Relaxed crystal structures

K3AuO (Pm-3m), relaxed in PBE:
{"group": "Pm-3m", "cell": {"a": 5.317}, "sites": [["K", "3c", 0, 0.5, 0.5], ["Au", "1a", 0, 0, 0], ["O", "1b", 0.5, 0.5, 0.5]]}

K2PdO2 (Immm), relaxed in PBE:
{"group": "Immm", "cell": {"a": 8.703, "b": 6.117, "c": 3.172}, "sites": [["K", "4f", 0.325, 0.5, 0], ["Pd", "2b", 0, 0.5, 0.5], ["O", "4g", 0, 0.2808, 0]]}

KAgO (I4/mmm), relaxed in PBE:
{"group": "I4/mmm", "cell": {"a": 9.984, "c": 5.553}, "sites": [["K", "8j", 0.1791, 0.5, 0], ["Ag", "8h", 0.1477, 0.1477, 0], ["O", "8i", 0.2934, 0, 0]]}

K3BiO4 (P2/c), relaxed in PBE:
{"group": "P2/c", "cell": {"a": 6.71, "b": 7.54, "c": 6.074, "beta": 109.4}, "sites": [["Bi", "2e", 0, 0.1193, 0.25], ["K", "2e", 0, 0.6145, 0.25], ["K", "2f", 0.5, 0.8857, 0.25], ["K", "2f", 0.5, 0.3765, 0.25], ["O", "4g", 0.1799, 0.0923, -0.0021], ["O", "4g", 0.2165, 0.3106, 0.4387]]}

KCuO (I4/mmm), relaxed in PBE:
{"group": "I4/mmm", "cell": {"a": 9.39, "c": 5.579}, "sites": [["K", "8j", 0.1897, 0.5, 0], ["Cu", "8h", 0.1386, 0.1386, 0], ["O", "8i", 0.2774, 0, 0]]}

K2PtO2 (Immm), relaxed in PBE:
{"group": "Immm", "cell": {"a": 8.773, "b": 6.07, "c": 3.226}, "sites": [["K", "4f", 0.325, 0.5, 0], ["Pt", "2b", 0, 0.5, 0.5], ["O", "4g", 0, 0.2839, 0]]}

K2PdO3 (C2/m), relaxed in PBE:
{"group": "C2/m", "cell": {"a": 5.797, "b": 10.046, "c": 6.352, "beta": 108.52}, "sites": [["Pd", "4g", 0, 0.1669, 0], ["K", "2b", 0, 0.5, 0], ["K", "2c", 0, 0, 0.5], ["K", "4h", 0, 0.3438, 0.5], ["O", "4i", 0.1791, 0, 0.1841], ["O", "8j", 0.2578, 0.3073, 0.1863]]}

K3LiPd2O6 (C2/m), no spin, relaxed in PBE:
{"group": "C2/m", "cell": {"a": 5.52, "b": 9.573, "c": 6.159, "beta": 107.4}, "sites": [["Pd", "4g", 0, 0.1668, 0], ["Li", "2b", 0, 0.5, 0], ["K", "2c", 0, 0, 0.5], ["K", "4h", 0, 0.3395, 0.5], ["O", "4i", 0.2093, 0, 0.1731], ["O", "8j", 0.2338, 0.3249, 0.1758]]}

KAuO (I4/mmm), relaxed in PBE:
{"group": "I4/mmm", "cell": {"a": 9.879, "c": 5.612}, "sites": [["K", "8j", 0.188, 0.5, 0], ["Au", "8h", 0.1518, 0.1518, 0], ["O", "8i", 0.2932, 0, 0]]}

K3AuO2 (P42/mnm), relaxed in PBE:
{"group": "P4_2/mnm", "cell": {"a": 6.317, "c": 7.065}, "sites": [["Au", "2a", 0, 0, 0], ["K", "2b", 0, 0, 0.5], ["K", "4d", 0, 0.5, 0.25], ["O", "4f", 0.2248, 0.2248, 0]]}
